Relaxed structures from a DFT study of these cases:
- (cyclopentadienyl)tris(dimethylamido)hafnium adsorbed on a full inhibitor layer of ethanethiol (bound by EtSH → C2H5S* + ½ H2; 6.1 per nm²) on bare Cu(111)
- the reaction [C2H5S]* + HfCp(NMe2)3 → NMe2* + [C2H5S]Hf(C5H5)(NMe2)2 (HfCp(NMe2)3 = (cyclopentadienyl)tris(dimethylamido)hafnium) at a full inhibitor layer of ethanethiol (bound by EtSH → C2H5S* + ½ H2; 6.1 per nm²) on bare Cu(111)
- (cyclopentadienyl)tris(dimethylamido)hafnium adsorbed on a full inhibitor layer of ethanethiol (bound by EtSH → C2H5S* + ½ H2; 6.1 per nm²), less one molecule per cell, on bare Cu(111)
- the reaction HfCp(NMe2)3 → C11H22HfN3* + H* (by C-H scission; HfCp(NMe2)3 = (cyclopentadienyl)tris(dimethylamido)hafnium) at a full inhibitor layer of ethanethiol (bound by EtSH → C2H5S* + ½ H2; 6.1 per nm²), less one molecule per cell, on bare Cu(111)
- the reaction [C2H5S]* + HfCp(NMe2)3 → NMe2* + [C2H5S]Hf(C5H5)(NMe2)2 (HfCp(NMe2)3 = (cyclopentadienyl)tris(dimethylamido)hafnium) at a full inhibitor layer of ethanethiol (bound by EtSH → C2H5S* + ½ H2; 6.1 per nm²), less one molecule per cell, on bare Cu(111)
- the reaction HfCp(NMe2)3 → Hf(C5H5)(NMe2)2* + NMe2* (HfCp(NMe2)3 = (cyclopentadienyl)tris(dimethylamido)hafnium) at a full inhibitor layer of ethanethiol (bound by EtSH → C2H5S* + ½ H2; 6.1 per nm²), less one molecule per cell, on bare Cu(111)

They can include metastable forms and reference structures, such as a clean host or a free molecule. Learned potentials proposed many of the starting structures, and made any amorphous part.

A slab (C27Cu108H63HfN3S8), relaxed in r2SCAN+rVV10 with the first 54 atoms held:
210
Lattice="13.0813 0 0 -6.5407 11.3288 0 0 0 30" pbc="T T F"
Cu 2.907 0 6
Cu 7.267 0 6
Cu 11.628 0 6
Cu 0.727 1.259 6
Cu 5.087 1.259 6
Cu 9.448 1.259 6
Cu -1.454 2.518 6
Cu 2.907 2.518 6
Cu 7.267 2.518 6
Cu 0.727 3.776 6
Cu 5.087 3.776 6
Cu 9.448 3.776 6
Cu -1.454 5.035 6
Cu 2.907 5.035 6
Cu 7.267 5.035 6
Cu -3.634 6.294 6
Cu 0.727 6.294 6
Cu 5.087 6.294 6
Cu -1.454 7.553 6
Cu 2.907 7.553 6
Cu 7.267 7.553 6
Cu -3.634 8.811 6
Cu 0.727 8.811 6
Cu 5.087 8.811 6
Cu -5.814 10.07 6
Cu -1.453 10.07 6
Cu 2.907 10.07 6
Cu 1.454 0 8.056
Cu 5.814 0 8.056
Cu 10.174 0 8.056
Cu -0.727 1.259 8.056
Cu 3.634 1.259 8.056
Cu 7.994 1.259 8.056
Cu 1.454 2.518 8.056
Cu 5.814 2.518 8.056
Cu 10.174 2.518 8.056
Cu -0.727 3.776 8.056
Cu 3.634 3.776 8.056
Cu 7.994 3.776 8.056
Cu -2.907 5.035 8.056
Cu 1.454 5.035 8.056
Cu 5.814 5.035 8.056
Cu -0.727 6.294 8.056
Cu 3.634 6.294 8.056
Cu 7.994 6.294 8.056
Cu -2.907 7.553 8.056
Cu 1.454 7.553 8.056
Cu 5.814 7.553 8.056
Cu -5.087 8.811 8.056
Cu -0.727 8.811 8.056
Cu 3.634 8.811 8.056
Cu -2.907 10.07 8.056
Cu 1.454 10.07 8.056
Cu 5.814 10.07 8.056
Cu -2.183 6.279 10.037
Cu 6.521 1.241 10.124
Cu 2.177 1.256 10.13
Cu 10.899 1.262 10.116
Cu -0.006 2.512 10.098
Cu 4.358 2.521 10.1
Cu 8.709 2.519 10.077
Cu 2.182 3.759 10.118
Cu 6.534 3.75 10.095
Cu 10.902 3.761 10.139
Cu -0.002 5.034 10.117
Cu 4.341 5.03 10.145
Cu 8.706 5.011 10.141
Cu 2.173 6.286 10.095
Cu 6.536 6.297 10.1
Cu 0.001 7.543 10.126
Cu 4.36 7.54 10.11
Cu 8.716 7.521 10.079
Cu -2.201 8.795 10.105
Cu 2.171 8.817 10.113
Cu 6.532 8.801 10.123
Cu -4.364 10.075 10.087
Cu -0.014 10.071 10.074
Cu 4.355 10.062 10.091
Cu -2.179 11.304 10.089
Cu 2.187 11.322 10.123
Cu 6.542 11.313 10.104
Cu 11.621 -0.001 12.108
Cu 5.066 1.225 12.13
Cu 0.77 1.275 12.145
Cu 9.452 1.298 12.129
Cu 7.224 2.457 12.144
Cu 0.72 3.766 12.128
Cu 7.263 5.016 12.136
Cu -1.46 5.063 12.148
Cu -3.613 6.256 12.14
Cu -1.501 7.519 12.124
Cu 2.883 7.549 12.102
Cu -3.665 8.781 12.101
Cu 0.702 8.84 12.136
Cu 5.131 8.833 12.139
Cu -1.503 9.986 12.149
Cu -3.608 11.28 12.136
Cu 0.737 11.315 12.142
Cu -1.441 2.587 12.215
Cu 2.928 2.575 12.184
Cu 5.106 3.753 12.153
Cu 9.465 3.773 12.197
Cu 2.892 5.053 12.19
Cu 0.708 6.38 12.187
Cu 5.084 6.35 12.165
Cu 7.313 7.498 12.159
Cu -5.785 10.127 12.151
Cu 2.913 10.136 12.183
H -2.197 6.293 13.122
S 3.746 8.935 13.918
S 3.589 1.32 13.963
S -0.584 1.371 13.953
S 8.54 2.528 13.984
S 1.37 5.193 13.976
S 5.718 5.153 13.977
S 7.596 8.846 13.975
S -0.116 10.119 13.97
H -3.115 9.22 14.493
H 8.73 0.225 14.689
H 8.049 5.142 14.678
H 5.794 1.137 14.921
H 5.155 2.783 15.031
H 3.19 6.411 15
H -0.037 7.917 14.952
C 9.072 1.168 15.123
H 10.165 1.174 15.113
C 7.127 5.494 15.145
H 1.509 8.75 15.098
C -3.993 8.892 15.061
C 4.919 1.73 15.191
H 1.401 1.782 15.247
H -1.632 4.257 15.231
H -1.688 6.454 15.152
H 7.178 6.582 15.225
C 0.429 8.867 15.218
H 5.381 10.153 15.187
C 0.344 1.976 15.439
C 2.373 5.815 15.406
H -3.822 7.854 15.368
H 0.207 3.058 15.472
C 4.493 9.593 15.481
H 3.548 4.039 15.65
H 9.777 3.99 15.731
H 3.762 10.284 15.905
H -4.348 10.845 15.876
H 1.705 6.472 15.97
H 5.487 7.744 15.969
C -2.294 4.188 16.099
C 2.879 4.661 16.242
C -1.941 6.508 16.209
C -4.258 9.816 16.23
H 6.796 3.738 16.357
C 4.819 8.466 16.441
H 7.418 1.335 16.508
C 8.509 1.367 16.515
C 6.892 4.818 16.478
C 4.469 1.442 16.608
H 2.059 4.038 16.604
C 0.062 9.326 16.616
H 0.071 0.217 16.666
C -0.138 1.286 16.699
H 11.095 3.352 16.728
H -1.921 7.464 16.716
H -5.181 9.546 16.749
H -1.013 9.507 16.701
H 4.371 0.37 16.778
H 11.867 1.404 16.843
H 3.509 1.912 16.83
H 3.917 7.94 16.76
N -2.273 5.431 16.875
H 0.57 10.257 16.87
H 8.82 2.318 16.951
H 5.987 5.195 16.963
H -3.437 9.779 16.954
H 3.435 5.037 17.109
H 7.746 5.004 17.141
H 8.863 0.563 17.172
H 5.206 1.834 17.319
H 5.314 8.867 17.333
H 0.347 8.566 17.353
H 0.371 1.705 17.574
H 8.643 7.588 17.66
H 0.313 5.591 17.766
C -4.139 7.327 18.664
H 1.214 4.501 18.828
C 0.523 5.355 18.811
H 10.2 1.514 18.867
H -2.204 8.413 18.923
Hf -2.635 5.303 18.999
H 7.939 2.26 19.16
H 11.552 2.584 19.266
H 7.294 5.998 19.317
H 1.056 6.21 19.255
C -2.962 7.756 19.325
N 9.641 3.478 19.424
C 10.528 2.323 19.533
N -0.697 5.043 19.525
C 8.234 6.477 19.538
H 7.594 3.903 19.701
C 8.297 3.079 19.798
H 10.529 1.921 20.558
C -2.94 7.156 20.611
C 8.976 6.359 20.738
H 8.265 2.716 20.837
H 0.207 3.761 20.942
C -0.426 4.658 20.897
H -1.355 4.426 21.43
H -2.169 7.285 21.357
H 0.09 5.455 21.454
H 8.701 5.768 21.599

A slab (C27Cu108H63HfN3S8), relaxed in r2SCAN+rVV10 with the first 54 atoms held:
210
Lattice="13.0813 0 0 -6.5407 11.3288 0 0 0 30" pbc="T T F"
Cu 2.907 0 6
Cu 7.267 0 6
Cu 11.628 0 6
Cu 0.727 1.259 6
Cu 5.087 1.259 6
Cu 9.448 1.259 6
Cu -1.454 2.518 6
Cu 2.907 2.518 6
Cu 7.267 2.518 6
Cu 0.727 3.776 6
Cu 5.087 3.776 6
Cu 9.448 3.776 6
Cu -1.454 5.035 6
Cu 2.907 5.035 6
Cu 7.267 5.035 6
Cu -3.634 6.294 6
Cu 0.727 6.294 6
Cu 5.087 6.294 6
Cu -1.454 7.553 6
Cu 2.907 7.553 6
Cu 7.267 7.553 6
Cu -3.634 8.811 6
Cu 0.727 8.811 6
Cu 5.087 8.811 6
Cu -5.814 10.07 6
Cu -1.453 10.07 6
Cu 2.907 10.07 6
Cu 1.454 0 8.056
Cu 5.814 0 8.056
Cu 10.174 0 8.056
Cu -0.727 1.259 8.056
Cu 3.634 1.259 8.056
Cu 7.994 1.259 8.056
Cu 1.454 2.518 8.056
Cu 5.814 2.518 8.056
Cu 10.174 2.518 8.056
Cu -0.727 3.776 8.056
Cu 3.634 3.776 8.056
Cu 7.994 3.776 8.056
Cu -2.907 5.035 8.056
Cu 1.454 5.035 8.056
Cu 5.814 5.035 8.056
Cu -0.727 6.294 8.056
Cu 3.634 6.294 8.056
Cu 7.994 6.294 8.056
Cu -2.907 7.553 8.056
Cu 1.454 7.553 8.056
Cu 5.814 7.553 8.056
Cu -5.087 8.811 8.056
Cu -0.727 8.811 8.056
Cu 3.634 8.811 8.056
Cu -2.907 10.07 8.056
Cu 1.454 10.07 8.056
Cu 5.814 10.07 8.056
Cu 8.733 -0.001 10.104
Cu 2.171 1.239 10.137
Cu 10.881 1.245 10.102
Cu 6.519 1.265 10.114
Cu 0.019 2.514 10.118
Cu 4.359 2.52 10.095
Cu 8.716 2.523 10.109
Cu 6.541 3.736 10.118
Cu 2.162 3.756 10.099
Cu 10.901 3.756 10.068
Cu -0.019 5.022 10.114
Cu 4.362 5.02 10.101
Cu 8.696 5.026 10.073
Cu -2.171 6.31 10.093
Cu 2.163 6.302 10.094
Cu 6.525 6.288 10.077
Cu -4.356 7.542 10.104
Cu -0.003 7.523 10.111
Cu 4.363 7.526 10.102
Cu -2.199 8.809 10.147
Cu 2.186 8.809 10.099
Cu 6.521 8.815 10.115
Cu -4.362 10.065 10.128
Cu -0.015 10.063 10.078
Cu 4.365 10.079 10.1
Cu -2.179 11.297 10.111
Cu 6.548 11.306 10.136
Cu 5.083 1.244 12.143
Cu -1.451 2.527 12.078
Cu 2.913 2.608 12.125
Cu 9.454 3.809 12.126
Cu -1.498 5.02 12.124
Cu 2.912 5.04 12.055
Cu 7.259 5.026 12.099
Cu 9.429 6.276 12.127
Cu 2.889 7.486 12.139
Cu 7.237 7.505 12.083
Cu 0.743 8.812 12.074
Cu 5.058 8.81 12.131
Cu 2.882 10.14 12.146
Cu 0.717 11.32 12.073
Cu 11.583 0.016 12.158
Cu 0.754 1.274 12.193
Cu 9.45 1.3 12.182
Cu 7.261 2.485 12.227
Cu 5.115 3.744 12.184
Cu 0.719 3.78 12.219
Cu 0.722 6.287 12.188
Cu 5.098 6.305 12.182
Cu -1.441 7.514 12.189
Cu -3.63 8.774 12.195
Cu 7.262 10.034 12.205
Cu -1.398 10.069 12.215
Cu -3.603 11.264 12.161
H 10.151 5.062 13.095
S 3.456 1.343 13.903
S 3.507 8.757 13.903
S 12.685 0.568 14.019
S 5.437 5.053 14.047
S -4.976 8.86 14.04
S 8.537 2.1 14.112
S 0.556 5.066 14.113
S -1.32 8.759 14.088
H -1.163 2.803 14.603
H 7.796 4.672 14.556
H 2.735 5.946 14.674
H 0.938 9.39 14.7
H 7.261 0.16 14.775
H 0.672 7.655 14.847
H 5.593 1.892 14.901
H 2.659 4.2 14.926
H 2.459 11.197 14.89
C 8.208 0.585 15.118
H 10.223 4.735 15.107
C 2.126 5.139 15.088
C 6.977 5.183 15.068
H 7.223 6.246 15.143
H 5.195 7.578 15.124
C 0.24 8.634 15.056
H 5.526 9.321 15.054
H -4.49 10.989 15.054
H 5.084 0.218 15.234
C 4.758 1.261 15.215
C -0.956 1.892 15.17
H -3.099 6.904 15.152
C 4.759 8.572 15.247
C -4.447 9.967 15.427
H 11.19 1.548 15.619
H -3.398 9.719 15.619
H 1.069 2.404 15.686
C 0.143 2.117 16.189
H -1.517 4.485 16.224
C -2.599 4.62 16.162
C -3.189 6.888 16.235
H 6.409 3.501 16.28
C 6.714 4.539 16.414
C 4.176 1.702 16.545
H 3.861 2.748 16.504
H 9.974 3.735 16.546
C -0.056 8.801 16.531
H 6.766 10.219 16.473
C 8.169 0.909 16.598
C 1.857 5.38 16.562
C 4.107 8.751 16.603
H 1.308 6.313 16.718
H -3.45 7.809 16.743
H -0.564 9.749 16.735
H 3.668 9.748 16.699
C -5.323 9.805 16.651
H 3.307 1.096 16.812
H 0.337 1.209 16.766
H 7.361 1.603 16.837
H 3.316 8.014 16.76
H 9.109 1.372 16.914
H -0.126 2.913 16.887
N -2.988 5.81 16.927
H -0.696 7.989 16.883
H 7.632 8.758 16.932
H 7.621 4.545 17.03
H 1.276 4.568 17.003
H 5.916 5.057 16.955
H 2.807 5.449 17.104
H 0.874 8.781 17.11
H 1.486 11.325 17.186
H 4.924 1.601 17.34
H 4.851 8.629 17.398
H -4.884 10.342 17.501
H 7.315 6.861 17.888
H 10.79 2.262 18.154
H -1.369 3.718 18.519
C 7.735 6.748 18.876
C 11.028 2.976 18.952
Hf -3.12 5.58 19.117
H -1.61 8.11 19.102
H -4.074 8.565 19.092
H 0.082 7.656 19.232
H 8.605 1.908 19.346
N 9.832 3.612 19.491
H 6.872 4.818 19.537
C 8.641 7.637 19.507
H 11.588 2.443 19.732
C -0.901 7.533 19.702
C 7.5 5.669 19.751
N -1.276 6.132 19.771
H 0.681 5.389 20.036
C 8.95 2.637 20.09
H 8.077 3.119 20.526
C -0.298 5.388 20.537
H -0.609 4.353 20.676
H -0.854 7.988 20.704
C 8.967 7.102 20.778
H 9.465 2.077 20.883
C 8.268 5.879 20.923
H -0.155 5.832 21.533
H -3.444 7.542 21.5
H 8.322 5.22 21.776

A slab (C16Cu108H40S8), relaxed in r2SCAN+rVV10 with the first 54 atoms held:
172
Lattice="13.0813 0 0 -6.5407 11.3288 0 0 0 25" pbc="T T F"
Cu 2.907 0 6
Cu 7.267 0 6
Cu 11.628 0 6
Cu 0.727 1.259 6
Cu 5.087 1.259 6
Cu 9.448 1.259 6
Cu -1.454 2.518 6
Cu 2.907 2.518 6
Cu 7.267 2.518 6
Cu 0.727 3.776 6
Cu 5.087 3.776 6
Cu 9.448 3.776 6
Cu -1.454 5.035 6
Cu 2.907 5.035 6
Cu 7.267 5.035 6
Cu -3.634 6.294 6
Cu 0.727 6.294 6
Cu 5.087 6.294 6
Cu -1.454 7.553 6
Cu 2.907 7.553 6
Cu 7.267 7.553 6
Cu -3.634 8.811 6
Cu 0.727 8.811 6
Cu 5.087 8.811 6
Cu -5.814 10.07 6
Cu -1.453 10.07 6
Cu 2.907 10.07 6
Cu 1.454 0 8.056
Cu 5.814 0 8.056
Cu 10.174 0 8.056
Cu -0.727 1.259 8.056
Cu 3.634 1.259 8.056
Cu 7.994 1.259 8.056
Cu 1.454 2.518 8.056
Cu 5.814 2.518 8.056
Cu 10.174 2.518 8.056
Cu -0.727 3.776 8.056
Cu 3.634 3.776 8.056
Cu 7.994 3.776 8.056
Cu -2.907 5.035 8.056
Cu 1.454 5.035 8.056
Cu 5.814 5.035 8.056
Cu -0.727 6.294 8.056
Cu 3.634 6.294 8.056
Cu 7.994 6.294 8.056
Cu -2.907 7.553 8.056
Cu 1.454 7.553 8.056
Cu 5.814 7.553 8.056
Cu -5.087 8.811 8.056
Cu -0.727 8.811 8.056
Cu 3.634 8.811 8.056
Cu -2.907 10.07 8.056
Cu 1.454 10.07 8.056
Cu 5.814 10.07 8.056
Cu 2.17 1.239 10.132
Cu 6.514 1.262 10.105
Cu 10.879 1.254 10.098
Cu 0.008 2.526 10.113
Cu 4.354 2.518 10.094
Cu 8.703 2.513 10.089
Cu 2.168 3.741 10.112
Cu 6.541 3.746 10.109
Cu 10.903 3.747 10.099
Cu 0.001 5.024 10.097
Cu 4.361 5.024 10.105
Cu 8.691 5.022 10.105
Cu -2.171 6.307 10.103
Cu 2.169 6.301 10.098
Cu 6.529 6.285 10.087
Cu -0.003 7.522 10.115
Cu 4.362 7.534 10.101
Cu 8.715 7.55 10.086
Cu -2.193 8.802 10.137
Cu 2.18 8.806 10.106
Cu 6.523 8.807 10.118
Cu -4.36 10.071 10.123
Cu -0.013 10.063 10.076
Cu 4.362 10.078 10.1
Cu -2.183 11.291 10.113
Cu 2.191 11.321 10.106
Cu 6.537 11.32 10.123
Cu 11.551 0.012 12.144
Cu 5.074 1.233 12.13
Cu -1.451 2.521 12.146
Cu 9.464 3.8 12.119
Cu -1.487 5.012 12.094
Cu 2.921 5.03 12.069
Cu 9.444 6.259 12.095
Cu 2.896 7.494 12.148
Cu 7.248 7.492 12.099
Cu 0.729 8.809 12.087
Cu 5.064 8.826 12.136
Cu 0.705 11.319 12.078
Cu 0.759 1.312 12.161
Cu 9.43 1.287 12.157
Cu 7.232 2.479 12.2
Cu 2.941 2.575 12.167
Cu 5.106 3.733 12.153
Cu 0.737 3.787 12.207
Cu 7.271 5.013 12.156
Cu 0.733 6.302 12.187
Cu 5.086 6.325 12.166
Cu -1.453 7.483 12.207
Cu -3.619 8.78 12.156
Cu -1.407 10.071 12.207
Cu 2.862 10.133 12.163
Cu 7.238 10.11 12.154
Cu -3.606 11.283 12.184
S 3.545 8.8 13.91
S -5.091 8.873 13.875
S 12.537 0.885 13.961
S 3.205 1.305 14
S 8.556 2.208 14.026
S 5.7 5.083 13.969
S 0.676 5.068 14.084
S -1.384 8.768 14.062
H 2.882 5.892 14.652
H 0.872 9.393 14.719
H 7.321 0.294 14.813
H 5.395 2.042 14.776
H -1.169 3.103 14.753
H 2.758 4.139 14.871
H 0.557 7.671 14.948
H 7.514 6.297 14.99
H 9.058 0.091 15.067
H 5.104 0.31 15.075
C 4.666 1.31 15.137
H 7.786 4.541 15.055
C 2.255 5.092 15.051
H 5.397 7.892 15.137
C 0.145 8.671 15.094
H 5.412 9.669 15.145
C 8.225 0.791 15.172
C -1.139 2.112 15.211
C 7.053 5.334 15.216
C 4.786 8.784 15.286
H -3.575 10.07 15.284
H 10.924 1.819 15.465
C -4.581 9.688 15.459
H -5.266 10.529 15.59
H 0.816 2.323 16.092
C -0.203 2.082 16.401
H -3.928 7.872 16.422
C 4.19 1.634 16.541
C 1.973 5.307 16.526
C -0.2 8.931 16.547
C 8.07 1.291 16.594
H 3.76 2.637 16.585
C 6.473 5.286 16.615
C -4.619 8.699 16.603
C 4.077 8.785 16.624
H 7.264 2.023 16.664
H 1.462 6.257 16.697
H 3.438 7.906 16.733
H 7.461 8.286 16.744
H 3.453 9.674 16.74
H -0.643 9.921 16.682
H 5.99 4.326 16.808
H 5.728 6.072 16.765
H 3.426 0.925 16.868
H -0.191 1.095 16.869
H 8.986 1.77 16.945
H 1.349 4.511 16.933
H -0.91 8.189 16.919
H -0.525 2.813 17.148
H 2.916 5.321 17.082
H 5.024 1.588 17.247
H 0.705 8.876 17.16
H 7.839 0.459 17.266
H 7.269 5.423 17.353
H 4.81 8.778 17.437
H -4.321 9.195 17.532

A slab (C16Cu108H40S8), relaxed in r2SCAN+rVV10 with the first 54 atoms held:
172
Lattice="13.0813 0 0 -6.5407 11.3288 0 0 0 25" pbc="T T F"
Cu 2.907 0 6
Cu 7.267 0 6
Cu 11.628 0 6
Cu 0.727 1.259 6
Cu 5.087 1.259 6
Cu 9.448 1.259 6
Cu -1.454 2.518 6
Cu 2.907 2.518 6
Cu 7.267 2.518 6
Cu 0.727 3.776 6
Cu 5.087 3.776 6
Cu 9.448 3.776 6
Cu -1.454 5.035 6
Cu 2.907 5.035 6
Cu 7.267 5.035 6
Cu -3.634 6.294 6
Cu 0.727 6.294 6
Cu 5.087 6.294 6
Cu -1.454 7.553 6
Cu 2.907 7.553 6
Cu 7.267 7.553 6
Cu -3.634 8.811 6
Cu 0.727 8.811 6
Cu 5.087 8.811 6
Cu -5.814 10.07 6
Cu -1.453 10.07 6
Cu 2.907 10.07 6
Cu 1.454 0 8.056
Cu 5.814 0 8.056
Cu 10.174 0 8.056
Cu -0.727 1.259 8.056
Cu 3.634 1.259 8.056
Cu 7.994 1.259 8.056
Cu 1.454 2.518 8.056
Cu 5.814 2.518 8.056
Cu 10.174 2.518 8.056
Cu -0.727 3.776 8.056
Cu 3.634 3.776 8.056
Cu 7.994 3.776 8.056
Cu -2.907 5.035 8.056
Cu 1.454 5.035 8.056
Cu 5.814 5.035 8.056
Cu -0.727 6.294 8.056
Cu 3.634 6.294 8.056
Cu 7.994 6.294 8.056
Cu -2.907 7.553 8.056
Cu 1.454 7.553 8.056
Cu 5.814 7.553 8.056
Cu -5.087 8.811 8.056
Cu -0.727 8.811 8.056
Cu 3.634 8.811 8.056
Cu -2.907 10.07 8.056
Cu 1.454 10.07 8.056
Cu 5.814 10.07 8.056
Cu 2.175 1.24 10.133
Cu 6.526 1.254 10.14
Cu 10.887 1.26 10.123
Cu 0 2.52 10.136
Cu 4.357 2.508 10.083
Cu 8.711 2.512 10.079
Cu 2.161 3.747 10.106
Cu 10.911 3.745 10.108
Cu 6.541 3.756 10.105
Cu -0.003 5.019 10.101
Cu 4.358 5.025 10.104
Cu 8.686 5.027 10.096
Cu -2.172 6.304 10.1
Cu 2.168 6.305 10.092
Cu 6.525 6.283 10.092
Cu -0.007 7.519 10.103
Cu 4.364 7.528 10.106
Cu 8.712 7.547 10.083
Cu -2.194 8.799 10.129
Cu 2.178 8.809 10.111
Cu 6.52 8.809 10.114
Cu -4.361 10.065 10.116
Cu -0.004 10.074 10.094
Cu 4.354 10.068 10.083
Cu -6.536 11.319 10.112
Cu -2.175 11.294 10.114
Cu 2.184 11.318 10.101
Cu 9.431 1.3 12.147
Cu 2.926 2.598 12.143
Cu 5.097 3.743 12.122
Cu 9.456 3.809 12.097
Cu -1.49 5.025 12.1
Cu 2.919 5.041 12.067
Cu 9.446 6.268 12.09
Cu 7.24 7.509 12.09
Cu 0.731 8.78 12.082
Cu 5.063 8.815 12.142
Cu 0.719 11.26 12.149
Cu 5.048 11.306 12.097
Cu 5.075 1.247 12.151
Cu 0.771 1.275 12.163
Cu 7.28 2.573 12.163
Cu 11.597 2.559 12.232
Cu 0.729 3.786 12.217
Cu 7.289 5.037 12.178
Cu 0.742 6.302 12.172
Cu 5.083 6.313 12.192
Cu -1.449 7.481 12.205
Cu 2.906 7.5 12.151
Cu -3.624 8.769 12.151
Cu -1.417 10.054 12.185
Cu 2.898 10.121 12.153
Cu 7.236 10.097 12.167
Cu -3.611 11.257 12.16
S 7.914 1.197 13.915
S -0.635 1.259 13.925
S 3.432 1.31 13.919
S 3.521 8.821 13.933
S -5.045 8.907 13.907
S 5.84 5.102 13.987
S 0.7 5.112 14.078
S -1.356 8.783 14.053
H 8.747 4.499 14.728
H 2.886 5.937 14.715
H 2.809 4.172 14.805
H 0.758 7.891 14.805
H 0.741 9.662 14.866
H 5.406 2.135 15.037
C 2.277 5.094 15.05
H 9.813 0.256 15.058
H 7.417 6.583 15.055
H 5.463 8.024 15.11
C 0.167 8.762 15.096
H 5.358 9.791 15.146
H 5.204 0.387 15.246
H -3.451 10.096 15.236
C 9.119 1.058 15.316
C 4.689 1.35 15.281
H 9.672 1.999 15.336
C 7.006 5.614 15.344
C 4.793 8.866 15.281
H 1.037 2.116 15.407
C -4.499 9.847 15.405
H -5.085 10.767 15.41
C -0.051 2.056 15.496
H -0.453 3.069 15.488
C 8.095 4.598 15.602
H 7.675 3.615 15.821
H 6.364 5.747 16.219
H 8.708 4.917 16.451
C 1.975 5.191 16.533
C 8.383 0.789 16.613
C 4.009 1.597 16.613
H 3.512 2.569 16.624
H -4.078 8.109 16.607
C -0.227 8.697 16.559
C 4.11 8.792 16.631
H 1.31 11.166 16.571
H -0.082 0.257 16.713
C -0.487 1.271 16.716
H 3.533 7.87 16.729
C -4.684 9.015 16.655
H 3.262 0.83 16.829
H 11.508 1.198 16.775
H 7.655 1.573 16.829
H 1.432 6.11 16.764
H -0.792 7.786 16.768
H 7.354 8.723 16.793
H -0.846 9.552 16.843
H 3.429 9.634 16.776
H 1.369 4.349 16.872
H 2.909 5.192 17.105
H 0.667 8.698 17.19
H 9.091 0.747 17.448
H 4.751 1.587 17.416
H 4.854 8.817 17.433
H -4.371 9.588 17.534
H -0.131 1.773 17.621
